Relaxed surfaces of CsV3O8 (P21/m)

Miller indices refer to the conventional cell with roughly a = 5.0 Å, b = 8.5 Å, c = 8.1 Å, beta = 96.0°. A slab's termination, or an adsorbate's site, needn't be the most stable one. Unless it was free, the lattice is the bulk crystal's, which may come from another functional.

A (001) slab (4 Cs, 32 O and 12 V atoms), relaxed in r2SCAN+rVV10:
48
Lattice="5.0001 0 0 0 8.4197 0 0 0 31.6366" pbc="T T F"
Cs 2.569 6.315 8.398
O 0.011 4.746 9.177
O 0.011 7.883 9.177
O 4.843 2.105 9.792
O 2.143 0.833 10.019
O 2.143 3.377 10.019
V 0.474 0.471 10.335
V 0.474 3.739 10.335
V 2.94 2.105 11.196
O 3.187 6.315 11.224
O 4.099 0.742 11.727
O 4.099 3.468 11.727
O 0.908 4.957 11.798
O 0.908 7.673 11.798
O 1.846 2.105 12.348
V 2.051 6.315 12.344
V 4.516 4.673 13.182
V 4.516 7.957 13.182
O 2.846 5.048 13.54
O 2.846 7.582 13.54
O 0.16 6.315 13.729
O 0.022 0.51 14.338
O 0.022 3.7 14.338
Cs 2.459 2.105 15.346
Cs 1.741 6.315 16.291
O 4.178 4.72 17.299
O 4.178 7.91 17.299
O 4.041 2.105 17.907
O 1.355 0.838 18.097
O 1.355 3.372 18.097
V 4.685 0.463 18.455
V 4.685 3.747 18.455
V 2.149 2.105 19.293
O 2.354 6.315 19.288
O 3.292 0.747 19.838
O 3.292 3.463 19.838
O 0.101 4.952 19.91
O 0.101 7.677 19.91
O 1.014 2.105 20.412
V 1.261 6.315 20.44
V 3.727 4.68 21.301
V 3.727 7.949 21.301
O 2.057 5.043 21.618
O 2.057 7.587 21.618
O 4.358 6.315 21.844
O 4.19 0.537 22.46
O 4.19 3.673 22.46
Cs 1.631 2.105 23.238

A (11-1) slab (6 Cs, 48 O and 18 V atoms), relaxed in r2SCAN+rVV10:
72
Lattice="9.1209 0 0 -2.3027 9.5179 0 0 0 28.2612" pbc="T T F"
O 0.307 2.386 8.07
O 7.168 4.643 8.315
O 2.151 0.356 8.745
V -0.653 3.594 8.913
O 6.341 9.455 8.96
O 4.508 4.57 9.184
V 0.849 1.078 9.288
V 5.876 5.377 9.408
O 5.465 7.086 9.428
O 0.604 4.607 9.602
Cs 2.278 7.189 9.678
O 7.921 2.728 10.154
O -0.716 6.968 10.415
O 1.722 2.343 10.455
V 5.853 8.566 10.472
Cs 4.82 2.074 10.857
O 4.428 9.161 10.901
O 6.366 5.144 11.029
O 0.408 0.336 11.103
V 1.093 3.841 11.193
O 2.391 4.65 11.645
V -1.387 6.391 11.731
O 6.302 7.511 11.898
O -0.39 4.784 11.986
O 0.534 9.415 12.05
V 1.384 1.05 12.476
O 0.452 2.679 12.598
O 2.303 7.527 12.809
O 6.84 2.71 13.069
O -0.483 7.183 13.115
O 2.838 2.103 13.225
V 8.095 3.64 13.418
V 1.049 8.359 13.354
O 0.863 0.312 13.777
Cs 4.354 5.448 13.834
O 7.283 5.241 13.924
O 4.141 0.138 14.338
Cs 4.767 9.448 14.427
O 1.44 5.066 14.484
V 3.328 1.739 14.843
V -1.049 6.538 14.908
O -0.535 3.275 15.036
O 0.483 7.714 15.147
O 4.584 2.668 15.192
O 6.818 7.37 15.453
O 1.851 2.699 15.663
V 0.918 4.328 15.785
O -0.534 5.482 16.211
O 2.693 0.595 16.275
O 2.819 7.385 16.363
V 1.387 8.505 16.531
O -0.088 0.728 16.617
V 1.209 1.537 17.068
O 5.058 0.235 17.232
O 1.895 5.042 17.159
Cs 6.603 3.304 17.405
O 4.693 5.736 17.36
O 0.581 3.035 17.806
V 3.268 6.331 17.79
O 0.716 7.928 17.847
O 3.502 2.65 18.107
Cs 6.843 7.708 18.583
O 1.699 0.771 18.66
O 3.655 7.811 18.833
V 5.548 0.001 18.853
V 1.454 4.301 18.973
O 6.915 0.808 19.077
V 2.956 1.784 19.349
O 2.779 5.441 19.301
O 0.151 5.023 19.516
O 4.255 0.736 19.946
O 1.996 2.992 20.191

A (11-1) slab (10 Cs, 80 O and 30 V atoms), relaxed in r2SCAN+rVV10:
120
Lattice="9.1209 0 0 -2.3027 9.5179 0 0 0 36.1137" pbc="T T F"
O 0.312 2.36 8.053
O 7.164 4.62 8.287
O 2.161 0.336 8.745
V -0.657 3.572 8.882
O 6.35 9.444 8.962
O 4.505 4.566 9.17
V 0.859 1.062 9.283
V 5.878 5.369 9.383
O 5.473 7.079 9.415
O 0.599 4.592 9.563
Cs 2.285 7.184 9.674
O 7.924 2.712 10.131
O 1.728 2.335 10.436
O -0.705 6.971 10.398
V 5.861 8.553 10.471
Cs 4.807 2.05 10.828
O 4.435 9.146 10.896
O 6.375 5.135 10.999
O 0.422 0.324 11.109
V 1.087 3.833 11.156
O 2.382 4.653 11.592
V -1.373 6.384 11.711
O -0.394 4.771 11.946
O 6.311 7.49 11.887
O 0.543 9.44 12.083
V 1.372 1.055 12.494
O 0.445 2.674 12.573
O 2.297 7.548 12.825
O 6.817 2.717 12.999
O -0.466 7.175 13.098
O 2.822 2.117 13.274
V 8.068 3.638 13.378
V 1.039 8.365 13.375
Cs 4.359 5.413 13.683
O 0.851 0.322 13.8
O 7.285 5.228 13.88
O 4.115 0.141 14.407
O 1.363 4.963 14.371
Cs 7.099 0.018 14.587
V 3.313 1.751 14.89
V -1.048 6.536 14.885
O -0.578 3.209 15.002
O 4.576 2.667 15.228
O 0.454 7.737 15.164
O 6.814 7.362 15.416
O 1.848 2.674 15.738
V 0.861 4.256 15.699
O 2.878 7.392 16.04
O -0.561 5.453 16.166
O 2.744 0.621 16.422
V 1.44 8.577 16.494
O 4.606 5.479 16.794
O 0.004 0.655 16.882
O 1.869 5.079 17.017
O 5.172 0.112 17.225
V 1.266 1.554 17.26
V 3.343 6.298 17.319
Cs 6.602 3.258 17.523
O 0.489 3.155 17.752
O 0.943 7.875 17.83
O 3.662 2.882 18.284
O 4.116 7.602 18.362
Cs 7.125 7.499 18.591
V 1.262 4.459 18.794
O 1.736 1.127 18.889
V 3.339 9.203 18.854
O 2.736 5.678 19.097
O 6.904 0.584 19.232
O -0.001 5.278 19.32
V 3.165 2.18 19.619
O 4.164 0.618 19.691
O 5.166 5.304 19.948
O 1.727 3.365 20.074
V 3.745 6.502 20.415
O 2.757 8.083 20.376
O 6.912 3.395 20.698
O 4.151 3.02 20.95
O 0.029 8.09 20.885
O 5.184 7.548 21.112
V 5.653 4.222 21.229
V 1.292 9.006 21.224
Cs -0.191 1.221 21.527
O 2.793 1.098 21.706
O 3.242 5.794 21.743
O 6.442 5.529 22.234
O 6.057 0.917 22.313
Cs 0.246 5.345 22.431
V 3.566 2.393 22.739
V 5.658 7.119 22.735
O 1.784 8.64 22.84
O 5.071 3.583 23.016
O 6.909 8.04 23.115
O 2.308 3.209 23.289
O 4.16 8.083 23.541
V 5.536 0.185 23.62
O 4.062 1.317 24.03
O 7.415 3.267 24.227
O 4.999 5.986 24.168
V 5.979 4.374 24.403
O 2.223 6.104 24.521
O 6.486 0.916 25.004
V 3.518 6.924 24.958
O 7.351 5.622 25.115
O 0.171 1.612 25.218
Cs -0.202 8.707 25.286
V 7.866 2.204 25.643
O 5.31 3.787 25.716
O 2.878 8.423 25.677
O 5.802 8.046 25.983
Cs 2.32 3.573 26.44
O 4.006 6.165 26.551
O -0.868 3.678 26.699
V -1.272 5.389 26.73
V 6.049 0.177 26.83
O 0.1 6.191 26.944
O 7.376 1.313 27.152
V 5.262 7.185 27.232
O 4.747 0.904 27.369
O 6.563 6.137 27.827
O 4.293 8.397 28.061

A (011) slab (4 Cs, 32 O and 12 V atoms), relaxed in r2SCAN+rVV10:
48
Lattice="5.0001 0 0 -0.7997 11.6807 0 0 0 26.9711" pbc="T T F"
O 0.682 5.648 8.071
O 2.825 3.932 8.219
O -0.013 1.51 8.34
Cs 2.492 10.14 8.788
O 0.075 8.291 8.947
O 2.961 6.528 8.993
V 1.968 4.883 9.118
V -0.322 6.719 9.067
V 0.485 1.729 9.822
O 2.153 1.217 9.911
O 0.798 3.658 9.95
O 4.858 0.154 10.614
O 0.149 6.061 10.608
O 2.841 4.834 10.89
O 4.109 2.47 11.042
V 4.453 4.341 11.18
V 2.942 1.149 11.634
O 1.363 11.085 11.646
O 4.214 9.515 11.954
V -0.313 11.032 12.135
Cs 1.924 7.633 12.378
O 1.853 1.958 12.464
O -0.216 4.484 12.74
O 4.106 0.52 12.944
O 0.094 11.16 14.027
O 4.417 7.197 14.231
O 2.347 9.723 14.508
Cs 2.277 4.048 14.593
V 4.513 0.649 14.836
O -0.014 2.166 15.017
O 2.837 0.596 15.326
V 1.259 10.532 15.337
V -0.253 7.34 15.791
O 0.092 9.211 15.929
O 1.359 6.847 16.081
O 4.052 5.619 16.364
O -0.658 11.527 16.357
O 3.402 8.022 17.021
V 3.716 9.951 17.149
O 2.047 10.464 17.06
V 4.522 4.962 17.904
V 2.232 6.797 17.853
O 4.126 3.389 18.025
O 1.24 5.153 17.978
Cs 1.709 1.541 18.183
O 4.213 10.171 18.631
O 1.376 7.749 18.752
O 3.518 6.033 18.9

A (121) slab (8 Cs, 64 O and 24 V atoms), relaxed in r2SCAN+rVV10:
96
Lattice="9.9591 0 0 -4.1354 11.7038 0 0 0 28.0986" pbc="T T F"
Cs 4.282 9.87 8.067
O 0.749 0.403 8.253
O -2.843 8.729 8.433
O 1.506 11.281 8.397
O 6.214 5.558 8.518
O 3.777 6.861 8.696
O 3.504 4.101 8.88
O -0.031 9.065 8.865
V 4.596 5.536 9.098
O 3.466 0.962 9.263
V 0.311 10.884 9.423
V -1.62 8.718 9.47
V 1.504 0.439 9.648
O 5.463 2.627 9.732
O -1.565 6.818 9.672
V 3.883 2.611 9.785
O -1.686 10.593 9.813
V 7.196 5.677 10.175
O 1.484 2.191 10.255
O 7.894 4.266 10.323
O 5.18 5.658 10.746
O -3.877 11.651 10.832
O 0.968 10.804 10.904
Cs 7.477 1.218 11.05
Cs 1.404 7.165 11.075
O 3.842 9.373 11.051
O -1.63 8.614 11.388
O 3.519 2.897 11.519
V 1.536 2.815 11.948
O 0.907 4.276 11.882
O 7.223 6.285 11.972
O 2.337 0.067 12.511
V 4.4 9.338 12.546
O 0.284 1.764 12.577
O 5.287 7.63 12.6
V -2.753 8.037 12.551
O 6.277 9.756 12.586
V -3.373 11.629 12.614
O 5.677 3.982 12.673
V 5.139 5.783 12.726
O 3.563 5.587 12.877
O 4.211 11.056 13.122
V 4.425 2.876 13.241
O 5.067 1.423 13.309
O 2.518 2.836 13.636
O 3.09 8.731 13.609
O -2.029 7.964 13.977
Cs 0.245 10.158 13.998
Cs -1.468 4.37 14.101
O 0.805 6.564 14.122
O 5.646 5.796 14.49
O -3.742 11.692 14.463
O 7.804 1.401 14.79
V 4.311 11.651 14.858
O 4.525 3.471 14.977
O 5.172 8.94 15.221
V 3.597 8.744 15.373
O 3.059 10.545 15.426
O 2.628 1.059 15.522
V 2.15 2.898 15.485
O 2.458 4.771 15.512
V 1.529 6.49 15.547
O 3.448 6.897 15.498
O 0.575 2.757 15.588
V 4.336 5.19 15.552
O 1.512 8.242 16.126
V 1.375 0.009 16.151
O -2.13 10.251 16.217
O 5.216 11.63 16.58
O 0.406 5.914 16.711
Cs 5.394 1.605 17.049
O 4.893 5.154 17.047
Cs 7.332 7.362 17.024
O 7.767 3.723 17.195
O 2.653 2.876 17.266
O 3.556 8.87 17.353
O 1.428 0.632 17.844
O 0.841 10.261 17.776
V 1.54 8.85 17.923
V 8.988 0.212 18.313
O 0.463 3.934 18.285
O 7.408 0.196 18.367
O 0.341 7.709 18.427
V 1.408 2.385 18.451
V 0.396 5.809 18.629
V 8.425 3.644 18.675
O -0.554 1.861 18.835
V 4.139 8.991 19
O -1.193 5.462 19.234
O 5.232 10.426 19.219
O 4.959 7.666 19.402
O 2.522 8.969 19.58
O 7.23 3.246 19.701
O 1.62 5.798 19.666
O 2.163 2.42 19.845
Cs 4.453 4.657 20.031

A (10-1) slab (6 Cs, 48 O and 18 V atoms), relaxed in r2SCAN+rVV10:
72
Lattice="8.4197 0 0 0 9.1209 0 0 0 28.6358" pbc="T T F"
O 6.315 0.831 7.866
O 0.751 8.634 8.226
O 3.459 8.634 8.226
Cs 6.315 4.364 8.3
O 0.198 2.191 8.567
O 4.012 2.191 8.567
V 4.684 0.738 8.654
V 7.946 0.738 8.654
O 6.315 7.465 9.11
V 2.105 7.783 9.114
O 0.856 6.316 9.392
O 3.354 6.316 9.392
O 5.068 0.503 10.312
O 7.561 0.503 10.312
V 6.315 8.135 10.549
O 2.105 8.387 10.579
O 4.706 4.522 10.872
O 7.924 4.522 10.872
V 0.48 5.787 10.988
V 3.73 5.787 10.988
O 2.105 5.01 11.328
O 4.94 7.254 11.348
O 7.689 7.254 11.348
Cs 2.105 2.074 11.436
Cs 6.315 2.494 12.613
O 0.755 6.38 12.887
O 3.455 6.38 12.887
O 6.315 8.625 12.873
V 4.667 7.863 13.209
V 7.962 7.863 13.209
O 0.513 0.006 13.28
O 3.697 0.006 13.28
O 6.315 5.474 13.457
V 2.105 5.385 13.661
O 0.836 3.939 13.793
O 3.373 3.939 13.793
O 5.046 7.395 14.842
O 7.583 7.395 14.842
V 6.315 5.948 14.975
O 2.105 5.859 15.179
O 4.723 2.207 15.356
O 7.907 2.207 15.356
V 0.457 3.471 15.427
V 3.753 3.471 15.427
O 4.965 4.954 15.749
O 7.665 4.954 15.749
O 2.105 2.708 15.763
Cs 2.105 8.839 16.023
Cs 6.315 0.138 17.2
O 0.73 4.079 17.288
O 3.48 4.079 17.288
O 6.315 6.323 17.307
V 4.69 5.546 17.648
V 7.94 5.546 17.648
O 0.496 6.811 17.764
O 3.714 6.811 17.764
O 6.315 2.947 18.057
V 2.105 3.199 18.087
O 0.858 1.71 18.324
O 3.351 1.71 18.324
O 5.066 5.018 19.243
O 7.563 5.018 19.243
V 6.315 3.551 19.521
O 2.105 3.868 19.525
V 0.474 1.475 19.982
V 3.736 1.475 19.982
O 4.408 0.022 20.069
O 8.222 0.022 20.069
Cs 2.105 6.97 20.336
O 4.961 2.7 20.41
O 7.669 2.7 20.41
O 2.105 1.382 20.77

A (120) slab (8 Cs, 64 O and 24 V atoms), relaxed in r2SCAN+rVV10 with the first 42 atoms held:
96
Lattice="8.1355 0 0 0.983 13.0357 0 0 0 29.8508" pbc="T T F"
O 1.962 2.047 12.689
V 1.952 6.478 12.745
O 6.061 6.396 12.755
O 1.379 10.244 12.923
Cs 4.814 3.493 13.121
V 0.841 3.553 13.07
O 3.549 12.5 13.105
V 7.658 12.476 13.184
O 0.435 5.347 13.333
O 8.683 7.689 13.304
O 5.57 0.536 13.532
V 1.461 0.559 13.453
Cs 4.305 9.543 13.516
V 8.278 9.483 13.567
O 7.739 2.792 13.714
O 3.057 6.64 13.882
V 7.166 6.558 13.892
O 7.156 10.989 13.948
O 9.062 12.827 14.471
O 1.962 3.679 14.618
O 6.686 8.143 14.701
O 1.941 1.094 15.15
O 6.665 5.558 15.233
O 8.683 9.445 15.38
O 2.454 11.284 15.903
O 5.57 2.597 15.968
V 1.461 2.679 15.958
O 0.888 6.445 16.137
O 3.057 8.701 16.319
Cs 5.305 12.73 16.335
V 1.332 12.79 16.284
V 7.166 8.678 16.398
O 8.079 1.548 16.547
O 8.192 3.89 16.518
Cs 3.813 5.744 16.73
V 1.952 9.796 16.667
O 6.061 9.773 16.746
V 7.787 5.684 16.781
O 8.231 12.029 16.927
O 2.566 2.841 17.096
V 6.675 2.759 17.106
O 6.665 7.19 17.162
O 2.926 11.187 8.006
O 2.64 8.485 8.562
O 0.77 3.803 8.806
O 8.372 7.024 9.119
V 2.511 10.275 9.273
Cs 5.216 12.85 9.262
O 2.541 5.844 9.491
O 6.672 10.131 9.513
O 6.301 4.096 9.636
V 1.654 7.566 9.642
O 7.156 1.431 9.685
V 7.615 3.193 9.748
Cs 5.424 7.234 9.752
O 1.038 11.587 9.818
O 3.242 3.3 9.941
O 1.574 0.744 10.025
V 2.061 4.332 10.149
O 1.027 9.247 10.251
V 0.131 0.206 10.382
O 3.683 10.434 10.383
V 7.736 10.328 10.682
O 0.357 3.565 11.238
O 2.391 7.451 11.404
O 7.257 11.921 11.491
O 2.366 4.869 11.924
O 7.168 9.352 12.034
O 0.055 0.307 12.167
O 8.572 8.93 17.684
O 2.442 12.92 17.817
O 6.261 4.368 17.927
O 6.236 1.786 18.447
O 2.353 10.351 18.36
O 8.27 5.671 18.613
V 1.874 11.944 19.169
V 8.496 9.031 19.469
O 5.927 11.838 19.468
O 8.583 13.025 19.599
V 6.566 4.905 19.701
O 7.053 8.493 19.826
O 5.385 5.937 19.91
O 8.572 10.686 20.033
Cs 3.203 2.003 20.099
V 1.012 6.044 20.103
V 6.973 1.671 20.209
O 2.326 5.141 20.215
O 1.471 7.806 20.165
O 2.938 12.142 20.338
O 6.086 3.393 20.36
Cs 4.394 9.423 20.589
V 7.099 11.997 20.578
O 0.255 2.213 20.732
O 7.857 5.434 21.045
O 5.987 0.752 21.289
O 6.684 11.086 21.844

A (010) slab (4 Cs, 32 O and 12 V atoms), relaxed in r2SCAN+rVV10:
48
Lattice="5.0001 0 0 -0.7997 8.0961 0 0 0 34.2379" pbc="T T F"
O 3.995 5.045 8.389
V -0.551 6.178 9.419
O 3.411 7.646 9.439
O 1.186 6.293 9.519
Cs 2.083 3.438 10.449
O 2.011 0.581 10.728
V 2.145 7.4 10.711
O 3.973 5.621 11.005
O 1.308 6.226 12.05
O -0.08 2.351 12.22
O 3.314 7.79 12.152
V -0.311 6.467 12.575
V 4.478 1.235 13.271
O 2.821 1.578 13.671
O 4.331 5.349 13.655
O 0.082 7.984 13.654
O 0.125 1.869 14.897
V 2.051 0.441 14.997
O 2.351 7.392 15.037
Cs 1.817 4.387 15.099
O 2.837 1.688 16.198
O 0.086 8.084 16.359
V 4.523 1.395 16.564
O 4.174 5.489 16.769
O 0.026 2.607 17.469
V -0.323 6.701 17.674
O 4.114 0.013 17.879
O 1.363 6.408 18.04
Cs 2.383 3.709 19.139
O 1.849 0.704 19.201
V 2.149 7.655 19.241
O 4.075 6.227 19.341
O 4.118 0.112 20.583
O -0.13 2.747 20.583
O 1.38 6.518 20.567
V -0.278 6.861 20.966
V 4.511 1.629 21.662
O 4.281 5.745 22.018
O 0.887 0.307 22.085
O 2.893 1.87 22.188
O 0.228 2.476 23.233
V 2.055 0.696 23.527
O 2.189 7.515 23.51
Cs 2.118 4.658 23.789
O 3.015 1.803 24.719
O 0.79 0.45 24.799
V 4.751 1.918 24.819
O 0.205 3.051 25.849

A (110) slab (6 Cs, 48 O and 18 V atoms), relaxed in r2SCAN+rVV10 with the first 26 atoms held:
72
Lattice="8.1355 0 0 0.4915 9.7801 0 0 0 30.2162" pbc="T T F"
O 8.192 4.726 12.568
O 8.079 2.523 13.365
O 2.566 3.925 13.459
V 6.675 3.851 13.495
V 0.349 0.742 13.706
O 6.194 5.614 13.737
Cs 4.322 0.702 13.774
O 1.962 8.975 13.841
O 8.192 7.066 13.951
O 7.248 0.235 14.564
O 1.471 1.37 15.126
O 6.173 3.347 15.09
O 2.566 6.672 15.082
V 1.461 7.821 15.051
O 5.57 7.825 15.134
V 6.675 6.676 15.165
O 0.396 4.482 15.652
O 8.079 7.431 16.265
Cs 3.322 4.015 16.443
O 6.173 5.522 16.375
V 7.295 3.975 16.511
O 1.941 8.884 16.479
V 0.969 0.866 16.721
O 5.078 0.792 16.757
O 7.7 2.194 16.851
O 8.079 9.771 17.649
O 5.615 5.635 8.452
O 8.308 4.93 8.715
O 1.699 2.134 9.224
V 6.931 6.073 9.25
O 7.043 7.821 9.347
O 8.106 0.078 9.551
Cs 4.686 2.965 9.647
V 0.805 3.587 9.671
V 1.278 0.767 10.501
O 7.755 2.921 10.533
O 2.935 9.472 10.464
O 5.582 0.355 10.567
V 7.308 9.133 10.626
O 1.923 4.244 10.861
O 6.617 5.733 10.893
O 0.962 6.951 11.37
O 8.125 0.218 11.939
O 1.948 1.813 11.971
O 6.775 8.013 11.963
Cs 3.861 6.724 12.081
V 7.818 6.55 12.222
O 5.556 3.293 12.502
V 1.436 3.442 12.451
O 2.088 1.424 17.714
V 6.208 1.275 17.765
V 8.453 7.947 17.994
Cs 4.274 7.773 18.135
O 5.696 2.904 18.245
O 7.654 4.499 18.277
O 1.361 6.484 18.253
O 7.173 7.546 18.846
O 1.519 8.764 19.323
O 5.721 0.473 19.355
O 2.062 4.362 19.65
V 0.827 5.364 19.59
O 8.025 1.796 19.683
V 6.366 3.95 19.715
O 5.2 5.025 19.752
V 6.839 1.129 20.545
Cs 2.958 1.752 20.569
O 7.673 4.638 20.665
O 1.093 6.676 20.869
O 5.945 2.583 20.993
V 1.204 8.424 20.967
O 7.963 9.567 21.501
O 2.52 8.862 21.764

A (130) slab (10 Cs, 80 O and 30 V atoms), relaxed in r2SCAN+rVV10 with the first 48 atoms held:
120
Lattice="8.1355 0 0 1.4745 17.1384 0 0 0 29.7561" pbc="T T F"
V 1.461 0.524 12.671
O 5.57 0.486 12.744
O 7.648 15.01 12.668
V 0.841 3.537 12.855
Cs 4.814 3.468 12.894
O 7.156 9.435 12.912
O 7.177 12.074 12.874
O 6.061 6.388 13.079
V 1.952 6.47 13.085
O 7.739 2.668 13.345
O 8.571 5.249 13.45
O 9.554 16.718 13.527
O 9.175 13.225 13.785
O 8.683 7.555 13.861
O 1.379 10.136 13.966
V 7.166 6.334 14.227
O 3.057 6.416 14.233
O 1.941 0.731 14.438
O 1.962 3.37 14.4
Cs 4.305 9.337 14.417
V 8.278 9.268 14.456
O 3.549 12.318 14.568
V 7.658 12.28 14.641
O 2.945 14.933 14.644
O 7.156 10.676 15.112
V 2.444 13.329 15.115
O 6.553 13.291 15.188
O 6.686 7.74 15.318
V 1.824 16.341 15.3
Cs 5.797 16.272 15.339
O 6.665 5.101 15.356
V 1.461 2.136 15.529
O 5.57 2.054 15.524
O 8.722 15.473 15.79
O 8.079 0.915 15.895
O 9.062 12.384 15.971
O 8.683 8.891 16.229
O 8.192 3.221 16.306
O 0.888 5.802 16.411
V 6.675 2 16.672
O 2.566 2.082 16.677
O 2.945 16.174 16.844
V 7.787 4.934 16.901
Cs 3.813 5.003 16.862
O 2.924 13.535 16.882
O 3.057 7.984 17.012
V 7.166 7.946 17.085
O 2.454 10.599 17.088
O 6.799 15.232 8.213
Cs 4.634 1.568 8.71
O 9.471 16.017 8.749
O 7.108 4.526 8.761
O 7.791 1.867 9.001
O 1.706 4.089 9.114
O 1.975 0.489 9.291
O 8.712 7.577 9.395
O 2.818 9.333 9.415
V 7.907 15.254 9.355
V 0.409 0.346 9.523
V 8.177 3.595 9.477
O 2.98 12.104 9.588
O 3.014 6.618 9.767
O 4.286 4.275 10.068
V 2.842 5 10.174
Cs 5.778 7.797 10.172
V 1.798 8.208 10.224
O 7.844 13.851 10.368
V 2.568 10.88 10.549
O 7.462 16.529 10.455
O 6.703 10.728 10.589
O 1.002 9.563 11.102
O 8.076 3.837 11.162
O 0.112 0.299 11.282
O 1.109 11.907 11.436
Cs 4.891 13.539 11.546
O 1.99 14.47 11.62
O 3.706 10.753 11.698
V 7.728 10.674 11.799
O 2.354 5.003 11.9
O 2.436 7.642 11.966
V 8.87 13.575 11.986
O 1.903 2.167 12.143
V 8.127 16.586 12.221
O 4.053 16.665 12.171
V 1.975 9.023 17.535
O 6.724 6.303 17.613
O 6.049 8.944 17.585
O 6.191 0.828 17.79
V 1.231 12.034 17.77
O 6.273 3.467 17.856
V 2.374 14.935 17.957
O 8.112 11.139 18.136
O 6.396 14.856 18.058
Cs 5.211 12.07 18.21
O 8.992 13.702 18.32
O 8.515 8.171 18.474
O 0.551 4.633 18.594
O 9.1 16.046 18.654
V 7.533 14.729 19.207
O 3.399 14.881 19.167
O 2.639 9.08 19.301
O 2.257 11.758 19.388
V 6.829 0.263 19.532
Cs 2.849 0.673 19.584
V 5.785 3.471 19.582
O 4.341 4.195 19.688
O 5.613 1.852 19.989
V 8.218 8.124 20.233
O 7.121 13.505 20.169
V 0.45 4.875 20.279
O 7.283 16.276 20.341
O 8.05 0.893 20.361
V 2.195 10.355 20.402
O 6.652 7.982 20.465
O 6.921 4.381 20.642
O 0.836 6.603 20.755
O 1.519 3.944 20.995
Cs 3.993 6.902 21.046
O 8.766 9.592 21.008
O 3.302 10.377 21.544

A (13-1) slab (10 Cs, 80 O and 30 V atoms), relaxed in r2SCAN+rVV10 with the first 46 atoms held:
120
Lattice="9.1209 0 0 2.2128 15.7537 0 0 0 27.9825" pbc="T T F"
V 5.554 14.919 11.835
V 5.955 11.799 11.866
O 6.248 5.502 12.362
Cs 4.308 2.927 12.495
O 8.551 0.4 12.599
O 7.304 2.726 12.622
O 4.961 13.188 12.596
O 6.814 15.516 12.609
O 4.52 7.532 12.676
O 7.264 7.984 12.67
O 5.462 10.522 12.673
O 1.356 2.229 12.937
O 8.675 4.768 12.94
O 2.298 5.219 12.934
O 8.635 10.025 12.988
O 7.388 12.351 13.012
O 2.217 12.989 13.001
O 4.07 15.317 13.014
Cs 2.51 9.824 13.115
O 9.691 7.25 13.248
V 0.863 0.952 13.744
V 1.039 5.662 13.805
V 3.477 13.586 13.776
V 8.082 3.338 14.177
V 8.258 8.048 14.238
V 7.857 11.168 14.207
O 8.551 1.75 14.734
Cs 8.824 14.93 14.867
O 6.823 3.781 15.048
O 9.567 4.232 15.042
O 7.765 6.771 15.045
O 7.264 9.437 14.968
O 9.116 11.764 14.981
O 3.945 12.403 14.971
O 2.699 14.729 14.994
O 1.857 1.016 15.312
O 4.601 1.468 15.306
O 5.871 14.231 15.309
O 1.817 6.274 15.36
O 9.691 8.6 15.384
O 4.52 9.238 15.373
O 6.372 11.566 15.386
Cs 4.813 6.073 15.487
O 2.873 3.498 15.621
V 5.78 9.835 16.148
V 5.378 12.955 16.116
O 4.428 12.21 7.888
O 1.599 1.461 8.149
O 7.235 9.416 8.117
O 4.441 4.834 8.172
O 6.391 6.841 8.164
O 7.064 12.936 8.217
O 9.535 3.977 8.251
Cs 4.733 1.801 8.474
O 5.199 14.821 8.492
O 4.543 9.268 8.55
V 6.14 8.489 8.758
V 5.685 13.234 8.933
V 3.994 10.945 8.954
O 2.623 14.731 8.963
V 5.565 5.51 9.093
V 1.52 0.11 9.224
V 1.001 2.901 9.305
Cs 1.852 6.511 9.343
O 2.435 10.949 9.319
O 2.366 3.511 9.951
O 6.364 4.289 10.028
O 0.481 1.219 10.315
O 4.803 6.485 10.313
O 4.936 11.675 10.262
Cs 9.438 13.315 10.361
O 6.438 8.478 10.526
O 6.871 1.009 10.557
O 8.302 6.031 10.625
O 9.185 8.971 10.62
O 6.303 13.732 10.628
O 2.81 0.284 10.65
O 8.709 3.349 10.653
O 7.363 10.994 10.901
V 7.769 4.713 11.329
V 8.115 1.585 11.391
V 7.9 9.404 11.441
V 5.779 7.068 11.829
V 3.341 1.932 16.154
V 3.434 15.349 16.542
V 10.127 7.415 16.591
V 1.352 4.287 16.653
O 3.97 13.76 17.081
O 9.532 5.651 17.329
O 6.311 8.716 17.332
O 9.057 0.029 17.362
O 0.819 2.969 17.358
O 2.25 7.991 17.425
O 5.03 11.022 17.354
O 2.683 0.522 17.456
Cs 1.896 11.438 17.622
O 4.318 2.515 17.67
O 8.639 7.781 17.668
O 6.398 13.079 17.72
O 2.757 4.711 17.954
O 6.755 5.489 18.031
Cs 7.269 2.489 18.639
V 8.12 6.099 18.678
O 8.898 13.805 18.663
V 7.601 8.89 18.759
V 3.556 3.49 18.89
O 8.71 10.023 19.019
V 5.648 11.52 19.05
V 7.34 13.808 19.029
V 2.98 0.511 19.224
O 6.791 15.485 19.432
Cs 4.387 7.199 19.509
O 6.135 9.933 19.49
O 8.706 5.022 19.731
O 2.73 2.159 19.818
O 4.68 4.166 19.81
O 7.522 7.539 19.834
O 4.27 11.818 19.766
O 4.098 15.338 19.866
O 6.906 12.544 20.094
